Relaxed structures: Fm-3m Rh(111) on Pnma PtSi(100)

7 cells of Rh(111) on 2 of PtSi(100), with [2-31] along [011]; the film is strained by +1.6% and −3.5% in the plane and +0.7% along its normal. The learned potential PET-MAD placed the film on the substrate, for up to three pairs of terminations. DFT then relaxed up to 6 Å on each side of the interface, with the rest of the substrate held and the rest of the film rigid, and the same atoms of each slab alone.

The interface (20 Pt, 42 Rh and 20 Si atoms), relaxed in r2SCAN+rVV10:
82
Lattice="3.6061 5.9317 0 -3.6061 5.9317 0 0 0 40.32" pbc="T T F"
Si -2.713 6.442 7.399
Si 0.893 6.442 7.399
Pt -0.911 1.81 8.214
Pt -0.911 7.742 8.214
Pt 0.895 4.213 8.321
Pt 0.895 10.145 8.321
Si -0.907 5.472 9.163
Si 2.699 5.472 9.163
Si 0.897 2.467 9.995
Si 0.897 8.399 9.995
Pt -2.712 4.755 11.14
Pt 0.894 4.755 11.14
Pt -0.907 7.041 11.051
Pt 2.699 7.041 11.051
Si -0.907 3.408 12.015
Si -0.907 9.34 12.015
Si -2.705 6.422 12.881
Si 0.901 6.422 12.881
Pt -0.901 1.819 13.848
Pt -0.901 7.751 13.848
Pt 0.901 4.113 13.905
Pt 0.902 10.044 13.905
Si -0.901 5.441 14.871
Si 2.705 5.441 14.871
Si 0.888 2.49 15.679
Si 0.874 8.419 15.675
Pt -0.935 7.092 16.647
Pt 2.671 7.098 16.624
Pt -2.731 4.799 16.685
Pt 0.879 4.8 16.685
Si -0.909 3.473 17.672
Si -0.892 9.363 17.714
Si -2.669 6.416 18.506
Si 0.94 6.454 18.474
Pt -0.842 1.808 19.403
Pt 1.02 4.079 19.436
Pt -0.863 7.653 19.487
Pt 0.933 10.026 19.453
Si -0.774 5.343 20.285
Si 2.726 5.518 20.302
Rh -1.043 3.643 21.919
Rh 0.524 7.931 21.911
Rh -0.501 1.159 22.023
Rh 1.577 2.835 21.953
Rh 1.042 5.364 21.991
Rh -1.581 6.311 22.118
Rh 0.062 10.434 22.088
Rh 0.078 2.593 24.206
Rh 2.107 4.268 24.227
Rh -0.488 5.114 24.234
Rh 1.578 6.806 24.178
Rh -0.949 7.686 24.211
Rh 1.121 9.338 24.237
Rh -3.062 5.954 24.252
Rh 0.587 4.003 26.412
Rh -1.987 4.847 26.419
Rh 2.644 5.697 26.403
Rh 0.086 6.546 26.394
Rh -2.488 7.395 26.394
Rh 2.156 8.23 26.409
Rh -0.433 9.087 26.409
Rh -0.409 1.19 28.615
Rh 1.651 2.885 28.615
Rh -0.924 3.732 28.615
Rh 1.136 5.427 28.615
Rh -1.439 6.274 28.615
Rh 0.621 7.969 28.615
Rh 0.106 10.511 28.615
Rh 0.118 2.621 30.787
Rh 2.179 4.316 30.787
Rh -0.397 5.163 30.787
Rh -2.973 6.011 30.787
Rh 1.663 6.858 30.787
Rh -0.912 7.705 30.787
Rh 1.148 9.4 30.787
Rh -1.412 2.346 32.943
Rh 0.649 4.041 32.943
Rh -1.927 4.889 32.943
Rh 2.71 5.736 32.943
Rh 0.134 6.583 32.943
Rh -2.442 7.431 32.943
Rh -0.381 9.126 32.943

The slab of Pnma PtSi(100) alone (20 Pt and 20 Si atoms), relaxed in r2SCAN+rVV10:
40
Lattice="3.6061 5.9317 0 -3.6061 5.9317 0 0 0 26.88" pbc="T T F"
Si -2.713 6.442 6.961
Si 0.893 6.442 6.961
Pt -0.911 1.81 7.776
Pt -0.911 7.742 7.776
Pt 0.895 4.213 7.883
Pt 0.895 10.145 7.883
Si -0.907 5.472 8.725
Si 2.699 5.472 8.725
Si 0.897 2.467 9.557
Si 0.897 8.399 9.557
Pt -0.907 7.041 10.614
Pt 2.699 7.041 10.614
Pt -2.712 4.755 10.703
Pt 0.894 4.755 10.703
Si -0.907 3.408 11.577
Si -0.907 9.34 11.577
Si -2.705 6.422 12.444
Si 0.901 6.422 12.444
Pt -0.901 1.819 13.41
Pt -0.901 7.751 13.41
Pt 0.901 4.113 13.467
Pt 0.902 10.044 13.467
Si -0.901 5.441 14.433
Si 2.705 5.441 14.433
Si 0.895 2.535 15.299
Si 0.894 8.467 15.299
Pt -0.911 7.125 16.148
Pt 2.695 7.126 16.148
Pt -2.711 4.844 16.254
Pt 0.895 4.844 16.254
Si -0.904 3.478 17.335
Si -0.904 9.411 17.334
Si -2.701 6.35 18.145
Si 0.906 6.35 18.145
Pt -0.897 1.666 18.953
Pt -0.897 7.598 18.952
Pt 0.907 4.087 19.119
Pt 0.907 10.018 19.119
Si -0.897 5.4 19.953
Si 2.709 5.399 19.953

The strained slab of Fm-3m Rh(111) alone (42 Rh atoms), relaxed in r2SCAN+rVV10:
42
Lattice="3.6061 5.9317 0 -3.6061 5.9317 0 0 0 24" pbc="T T F"
Rh -0.464 1.15 6.567
Rh 1.595 2.845 6.567
Rh -0.979 3.692 6.566
Rh 1.082 5.388 6.566
Rh -1.495 6.234 6.567
Rh 0.566 7.929 6.567
Rh 0.052 10.471 6.567
Rh 0.075 2.582 8.722
Rh 2.135 4.276 8.721
Rh -0.44 5.124 8.722
Rh -3.016 5.971 8.722
Rh 1.621 6.818 8.721
Rh -0.955 7.666 8.721
Rh 1.106 9.36 8.722
Rh 0.612 4.011 10.895
Rh -1.964 4.859 10.896
Rh 2.673 5.706 10.895
Rh 0.097 6.553 10.895
Rh -2.478 7.401 10.895
Rh 2.157 8.248 10.896
Rh -0.418 9.096 10.895
Rh -0.398 1.201 13.105
Rh 1.662 2.896 13.105
Rh -0.913 3.743 13.105
Rh 1.147 5.438 13.105
Rh -1.428 6.285 13.105
Rh 0.632 7.98 13.105
Rh 0.117 10.522 13.105
Rh 0.129 2.632 15.278
Rh 2.19 4.327 15.278
Rh -0.386 5.175 15.278
Rh -2.962 6.022 15.278
Rh 1.674 6.869 15.278
Rh -0.901 7.717 15.278
Rh 1.159 9.411 15.278
Rh -1.401 2.358 17.434
Rh 0.66 4.052 17.434
Rh -1.916 4.9 17.434
Rh 2.721 5.747 17.434
Rh 0.145 6.595 17.434
Rh -2.431 7.442 17.434
Rh -0.37 9.137 17.434
